Relaxed surfaces of RbAsS6 (Pmn21)

Miller indices refer to the conventional cell with roughly a = 7.2 Å, b = 8.2 Å, c = 7.4 Å. A slab's termination, or an adsorbate's site, needn't be the most stable one. Unless it was free, the lattice is the bulk crystal's, which may come from another functional.

A (310) slab (10 As, 10 Rb and 60 S atoms), relaxed in r2SCAN+rVV10 with the first 50 atoms held:
80
Lattice="7.3871 0 0 0 25.7146 0 0 0 31.9362" pbc="T T F"
As 3.279 18.523 12.423
As 6.973 6.175 12.573
S 0.859 11.962 12.577
Rb 3.443 7.478 12.955
S 1.007 13.974 13.051
S 4.7 1.772 13.243
S 0.078 8.184 13.161
S 5.729 21.539 13.307
S 0.859 3.155 13.38
S 4.552 3.721 13.93
S 2.036 11.053 14.002
S 1.007 5.104 14.067
S 3.772 24.407 14.148
S 4.7 18.617 14.259
Rb 7.136 25.113 14.355
As 3.279 0.702 14.737
S 4.552 20.629 14.733
As 6.973 14.068 14.886
S 0.859 19.855 14.89
Rb 3.443 15.372 15.268
S 1.007 21.867 15.364
S 0.078 16.077 15.475
S 5.729 3.717 15.621
S 4.7 9.666 15.556
S 0.859 11.049 15.693
S 4.552 11.615 16.243
S 2.036 18.946 16.316
S 1.007 12.998 16.38
S 3.772 6.586 16.461
S 4.7 0.796 16.572
Rb 7.136 7.292 16.668
S 4.552 2.808 17.046
As 3.279 8.595 17.05
S 0.859 2.034 17.204
As 6.973 21.962 17.199
Rb 3.443 23.265 17.581
S 1.007 4.046 17.677
S 0.078 23.971 17.788
S 5.729 11.611 17.934
S 4.7 17.559 17.87
S 0.859 18.942 18.006
S 2.036 1.125 18.629
S 4.552 19.508 18.557
S 1.007 20.891 18.693
S 3.772 14.48 18.775
S 4.7 8.69 18.886
Rb 7.136 15.185 18.982
S 4.552 10.702 19.359
As 3.279 16.489 19.364
As 6.973 4.141 19.513
S 1.418 22.424 7.466
S 1.215 24.298 8.313
S 2.471 21.293 8.82
As 6.954 23.827 9.908
S 0.818 4.066 10.245
S 1.097 20.835 10.29
S 0.956 6.078 10.696
S 4.709 19.579 10.893
Rb 3.353 25.14 10.871
S 7.039 25.649 11.026
S 0.904 22.595 11.355
S 4.568 21.512 11.608
S 1.997 3.153 11.66
S 3.718 16.475 11.989
Rb 7.129 17.329 12.234
Rb 3.435 5.334 19.702
S 0.025 6.188 19.947
S 0.874 1.151 20.328
S 5.691 19.511 20.276
S 4.598 0.068 20.581
S 3.346 22.729 20.91
S 1.015 3.085 21.043
Rb 7.047 23.239 21.066
S 4.65 16.585 21.24
S 4.79 1.828 21.646
S 4.511 18.598 21.692
As 3.26 24.551 22.028
S 6.165 1.371 23.116
S 4.908 24.081 23.623
S 5.111 0.239 24.47

A (310) slab (16 As, 16 Rb and 96 S atoms), relaxed in r2SCAN+rVV10 with the first 48 atoms held:
128
Lattice="7.3871 0 0 0 25.7146 0 0 0 38.8764" pbc="T T F"
S 4.552 11.615 16.243
S 2.036 18.946 16.316
S 1.007 12.998 16.38
S 3.772 6.586 16.461
S 4.7 0.796 16.572
Rb 7.136 7.292 16.668
S 4.552 2.808 17.046
As 3.279 8.595 17.05
S 0.859 2.034 17.204
As 6.973 21.962 17.199
Rb 3.443 23.265 17.581
S 1.007 4.046 17.677
S 0.078 23.971 17.788
S 5.729 11.611 17.934
S 4.7 17.559 17.87
S 0.859 18.942 18.006
S 2.036 1.125 18.629
S 4.552 19.508 18.557
S 1.007 20.891 18.693
S 3.772 14.48 18.775
S 4.7 8.69 18.886
Rb 7.136 15.185 18.982
S 4.552 10.702 19.359
As 3.279 16.489 19.364
As 6.973 4.141 19.513
S 0.859 9.928 19.517
Rb 3.443 5.444 19.895
S 1.007 11.94 19.991
S 0.078 6.15 20.102
S 5.729 19.505 20.247
S 4.7 25.453 20.183
S 0.859 1.121 20.32
S 4.552 1.687 20.87
S 2.036 9.019 20.942
S 1.007 3.07 21.007
S 3.772 22.373 21.088
S 4.7 16.583 21.199
Rb 7.136 23.079 21.295
S 4.552 18.595 21.673
As 3.279 24.382 21.677
As 6.973 12.034 21.826
S 0.859 17.821 21.83
Rb 3.443 13.338 22.208
S 1.007 19.833 22.304
S 0.078 14.043 22.415
S 4.7 7.632 22.496
S 5.729 1.683 22.561
S 0.859 9.015 22.633
S 1.9 23 7.159
S 1.531 24.707 8.263
S 2.966 21.742 8.385
S 1.565 20.998 9.702
As 7.264 23.899 9.714
S 1.422 4.41 9.763
S 1.307 6.292 10.606
S 4.924 19.641 10.762
Rb 3.619 25.12 10.894
S 1.258 22.552 11.026
S 2.456 3.26 11.119
S 7.165 25.566 11.055
S 5.031 21.642 11.237
As 7.059 5.894 12.237
S 3.283 16.925 12.195
As 3.244 19.062 12.308
Rb 7.055 17.448 12.436
S 0.876 12.103 12.496
S 1.078 2.854 12.602
S 0.994 14.099 13.039
S 6.09 21.749 13.002
S 4.807 1.761 13.22
Rb 3.417 7.225 13.168
S 7.207 7.732 13.33
S 0.992 4.628 13.672
S 4.644 3.702 13.92
S 2.063 11.163 13.885
S 4.563 19.173 14.213
S 3.572 24.431 14.236
S 4.695 21.225 14.444
Rb 7.138 25.023 14.366
As 3.299 0.791 14.728
As 6.944 14.034 14.874
S 0.854 19.856 14.894
Rb 3.322 15.582 15.347
S 1.025 21.862 15.365
S 4.702 9.671 15.548
S 5.78 3.693 15.634
S 0.919 11.075 15.594
S 7.227 16.045 15.578
S 2.086 16.937 23.242
S 3.533 4.584 23.299
S 4.613 9.555 23.283
S 1.008 10.958 23.329
Rb 7.016 5.048 23.529
S 4.719 24.482 23.512
S 4.548 0.774 23.982
As 3.25 6.596 24.002
As 6.993 19.839 24.149
S 1.001 25.12 24.433
Rb 3.444 21.321 24.51
S 7.265 21.913 24.641
S 0.87 1.457 24.663
S 5.757 9.466 24.991
S 0.95 16.928 24.957
S 4.685 16.002 25.205
S 3.513 12.898 25.547
Rb 7.111 13.404 25.708
S 1.114 18.868 25.657
S 4.687 6.531 25.837
S 2.397 24.595 25.874
S 4.772 17.775 26.274
Rb 3.361 3.181 26.44
S 4.57 8.526 26.381
As 6.938 1.567 26.569
As 3.365 14.736 26.639
S 6.977 3.705 26.682
S 1.337 24.702 27.64
S 6.15 17.37 27.758
S 3.471 20.778 27.821
S 4.951 23.792 27.851
Rb 7.312 21.224 27.983
S 1.231 0.989 28.115
S 5 14.338 28.271
S 5.115 16.219 29.114
As 3.57 22.445 29.162
S 5.259 25.346 29.175
S 6.66 24.602 30.492
S 5.225 21.637 30.613
S 5.594 23.344 31.717
